Relaxed structures: Hf(0001) on Sr-ended SrHfO3(010) (orthorhombic perovskite structure)

The metal film is strained to fit the substrate, and the learned potential PET-MAD placed it. DFT then relaxed the substrate's upper half and the film's two nearest planes, with the rest of the film rigid.

The interface (76 Hf, 48 O and 16 Sr atoms), relaxed in r2SCAN+rVV10:
140
Lattice="11.5074 0 0 0 11.5621 0 0 0 27.7931" pbc="T T F"
O 1.549 1.549 5.503
O 7.303 1.549 5.503
O 1.328 4.439 5.5
O 7.082 4.439 5.5
O 1.549 7.33 5.503
O 7.303 7.33 5.503
O 1.328 10.22 5.5
O 7.082 10.22 5.5
Hf 0.057 2.867 5.801
Hf 5.81 2.867 5.801
Hf 2.821 5.758 5.801
Hf 8.574 5.758 5.801
Hf 0.057 8.648 5.801
Hf 5.81 8.648 5.801
Hf 2.821 11.539 5.801
Hf 8.574 11.539 5.801
O 4.392 1.367 6.042
O 10.146 1.367 6.042
O 4.238 4.258 6.043
O 9.992 4.258 6.043
O 4.392 7.149 6.042
O 10.146 7.149 6.042
O 4.238 10.039 6.043
O 9.992 10.039 6.043
O 2.471 0.087 7.725
O 8.225 0.087 7.725
Sr 2.909 2.738 7.725
Sr 8.663 2.738 7.725
O 0.405 2.977 7.725
O 6.159 2.977 7.725
Sr 5.721 5.629 7.725
Sr 11.475 5.629 7.725
O 2.471 5.868 7.725
O 8.225 5.868 7.725
Sr 2.909 8.519 7.725
Sr 8.663 8.519 7.725
O 0.405 8.758 7.725
O 6.159 8.758 7.725
Sr 5.721 11.41 7.725
Sr 11.475 11.41 7.725
O 4.208 4.191 9.445
O 10.192 7.072 9.45
O 4.212 9.984 9.374
O 4.472 1.333 9.529
O 10.195 1.315 9.451
O 9.976 9.985 9.569
O 9.944 4.198 9.671
O 4.423 7.098 9.694
Hf 8.645 0.018 9.796
Hf 0.025 2.84 9.757
Hf 5.785 2.907 9.775
Hf 2.869 5.703 9.818
Hf 8.601 5.802 9.798
Hf 0.003 8.6 9.79
Hf 5.727 8.717 9.823
Hf 2.922 11.513 9.758
O 1.545 1.491 9.873
O 7.361 1.6 10.048
O 1.313 4.396 9.966
O 7.052 4.504 10.002
O 7.284 7.388 10.041
O 1.39 10.117 9.997
O 7.081 10.27 10.042
O 1.545 7.262 10.106
Sr 0.118 11.56 11.493
Sr 2.889 2.692 11.584
Sr 11.488 5.769 11.621
Sr 5.711 5.899 11.646
Sr 8.594 8.839 11.605
O 3.219 0.044 11.733
Sr 5.721 0.145 11.658
Sr 8.73 2.956 11.682
Sr 2.766 8.827 11.725
O 9.144 0.042 11.848
O 8.885 5.889 11.85
O 11.4 2.589 11.867
O 5.496 2.956 11.851
O 3.152 5.314 11.865
O 11.13 8.475 11.864
O 5.288 8.994 11.896
Hf 9.426 0.117 13.935
Hf 0.067 2.416 13.938
Hf 5.644 3.186 13.898
Hf 3.083 4.997 13.906
Hf 8.774 6.064 13.91
Hf 10.977 8.365 13.975
Hf 5.177 9.221 14.012
Hf 3.692 0.776 14.618
Hf 5.693 6.304 14.838
Hf 7.993 8.882 14.818
Hf 0.879 11.071 14.781
Hf 6.699 0.435 14.878
Hf 8.64 3.143 14.9
Hf 0.112 5.372 14.879
Hf 2.362 7.69 14.921
Hf 10.732 1.218 16.863
Hf 4.698 2.772 16.912
Hf 1.6 3.455 16.868
Hf 3.792 5.779 16.997
Hf 9.28 7.261 16.965
Hf 11.447 9.623 17.027
Hf 7.041 4.982 17.103
Hf 6.13 8.189 17.055
Hf 8.501 10.537 17.068
Hf 5.288 11.168 17.118
Hf 2.182 0.465 17.209
Hf 10.032 4.308 17.198
Hf 3.1 9.095 17.171
Hf 7.672 1.969 17.272
Hf 0.816 6.658 17.264
Hf 7.141 0.23 19.618
Hf 4.072 1.001 19.618
Hf 1.004 1.772 19.618
Hf 9.443 2.543 19.618
Hf 6.374 3.314 19.618
Hf 3.305 4.084 19.618
Hf 0.237 4.855 19.618
Hf 8.675 5.626 19.618
Hf 5.607 6.397 19.618
Hf 2.538 7.168 19.618
Hf 10.977 7.938 19.618
Hf 7.908 8.709 19.618
Hf 4.84 9.48 19.618
Hf 1.771 10.251 19.618
Hf 10.21 11.022 19.618
Hf 2.282 0.487 22.131
Hf 10.721 1.258 22.131
Hf 7.653 2.029 22.131
Hf 4.584 2.8 22.131
Hf 1.515 3.571 22.131
Hf 9.954 4.341 22.131
Hf 6.885 5.112 22.131
Hf 3.817 5.883 22.131
Hf 0.748 6.654 22.131
Hf 9.187 7.425 22.131
Hf 6.118 8.195 22.131
Hf 3.05 8.966 22.131
Hf 11.488 9.737 22.131
Hf 8.42 10.508 22.131
Hf 5.351 11.279 22.131

The substrate's slab alone (16 Hf, 48 O and 16 Sr atoms), relaxed in r2SCAN+rVV10:
80
Lattice="11.5074 0 0 0 11.5621 0 0 0 27.7931" pbc="T T F"
O 1.549 1.549 5.503
O 7.303 1.549 5.503
O 1.328 4.439 5.5
O 7.082 4.439 5.5
O 1.549 7.33 5.503
O 7.303 7.33 5.503
O 1.328 10.22 5.5
O 7.082 10.22 5.5
Hf 0.057 2.867 5.801
Hf 5.81 2.867 5.801
Hf 2.821 5.758 5.801
Hf 8.574 5.758 5.801
Hf 0.057 8.648 5.801
Hf 5.81 8.648 5.801
Hf 2.821 11.539 5.801
Hf 8.574 11.539 5.801
O 4.392 1.367 6.042
O 10.146 1.367 6.042
O 4.238 4.258 6.043
O 9.992 4.258 6.043
O 4.392 7.149 6.042
O 10.146 7.149 6.042
O 4.238 10.039 6.043
O 9.992 10.039 6.043
O 2.471 0.087 7.725
O 8.225 0.087 7.725
Sr 2.909 2.738 7.725
Sr 8.663 2.738 7.725
O 0.405 2.977 7.725
O 6.159 2.977 7.725
Sr 5.721 5.629 7.725
Sr 11.475 5.629 7.725
O 2.471 5.868 7.725
O 8.225 5.868 7.725
Sr 2.909 8.519 7.725
Sr 8.663 8.519 7.725
O 0.405 8.758 7.725
O 6.159 8.758 7.725
Sr 5.721 11.41 7.725
Sr 11.475 11.41 7.725
O 4.568 1.203 9.552
O 10.322 1.203 9.552
O 4.065 4.093 9.552
O 9.819 4.093 9.552
O 4.568 6.984 9.552
O 10.322 6.984 9.552
O 4.065 9.874 9.552
O 9.819 9.874 9.552
Hf 2.861 0.028 9.819
Hf 8.615 0.028 9.819
Hf 0.018 2.92 9.819
Hf 5.771 2.92 9.819
Hf 2.861 5.809 9.819
Hf 8.615 5.809 9.819
Hf 0.018 8.701 9.819
Hf 5.771 8.701 9.819
O 1.714 1.732 10.037
O 7.467 1.732 10.037
O 1.167 4.623 10.038
O 6.921 4.623 10.038
O 1.714 7.513 10.037
O 7.467 7.513 10.037
O 1.167 10.404 10.038
O 6.921 10.404 10.038
Sr 5.637 0.222 11.658
Sr 11.39 0.222 11.658
Sr 2.996 3.112 11.658
Sr 8.75 3.112 11.658
Sr 5.637 6.003 11.658
Sr 11.39 6.003 11.658
Sr 2.996 8.893 11.658
Sr 8.75 8.893 11.658
O 5.417 2.755 11.81
O 11.17 2.755 11.81
O 3.22 5.645 11.81
O 8.973 5.645 11.81
O 5.417 8.536 11.81
O 11.17 8.536 11.81
O 3.22 11.426 11.81
O 8.973 11.426 11.81

The strained film alone (60 Hf atoms), relaxed in r2SCAN+rVV10:
60
Lattice="11.5074 0 0 0 11.5621 0 0 0 27.7931" pbc="T T F"
Hf 7.144 0.425 14.101
Hf 4.076 1.196 14.101
Hf 1.007 1.967 14.101
Hf 9.446 2.738 14.101
Hf 6.377 3.509 14.101
Hf 3.308 4.279 14.101
Hf 0.24 5.05 14.101
Hf 8.679 5.821 14.101
Hf 5.61 6.592 14.101
Hf 2.541 7.363 14.101
Hf 10.98 8.133 14.101
Hf 7.912 8.904 14.101
Hf 4.843 9.675 14.101
Hf 1.774 10.446 14.101
Hf 10.213 11.217 14.101
Hf 2.32 0.629 16.451
Hf 10.759 1.4 16.451
Hf 7.69 2.171 16.451
Hf 4.622 2.941 16.451
Hf 1.553 3.712 16.451
Hf 9.992 4.483 16.451
Hf 6.923 5.254 16.451
Hf 3.854 6.024 16.451
Hf 0.786 6.795 16.451
Hf 9.225 7.566 16.451
Hf 6.156 8.337 16.451
Hf 3.087 9.108 16.451
Hf 0.019 9.879 16.451
Hf 8.457 10.649 16.451
Hf 5.389 11.42 16.451
Hf 7.12 0.448 19.071
Hf 4.052 1.219 19.071
Hf 0.983 1.99 19.071
Hf 9.422 2.76 19.071
Hf 6.353 3.531 19.071
Hf 3.284 4.302 19.071
Hf 0.216 5.073 19.071
Hf 8.655 5.844 19.071
Hf 5.586 6.614 19.071
Hf 2.517 7.385 19.071
Hf 10.956 8.156 19.071
Hf 7.887 8.927 19.071
Hf 4.819 9.698 19.071
Hf 1.75 10.469 19.071
Hf 10.189 11.239 19.071
Hf 2.261 0.705 21.585
Hf 10.7 1.476 21.585
Hf 7.632 2.247 21.585
Hf 4.563 3.017 21.585
Hf 1.494 3.788 21.585
Hf 9.933 4.559 21.585
Hf 6.864 5.33 21.585
Hf 3.796 6.101 21.585
Hf 0.727 6.871 21.585
Hf 9.166 7.642 21.585
Hf 6.097 8.413 21.585
Hf 3.029 9.184 21.585
Hf 11.467 9.955 21.585
Hf 8.399 10.726 21.585
Hf 5.33 11.496 21.585
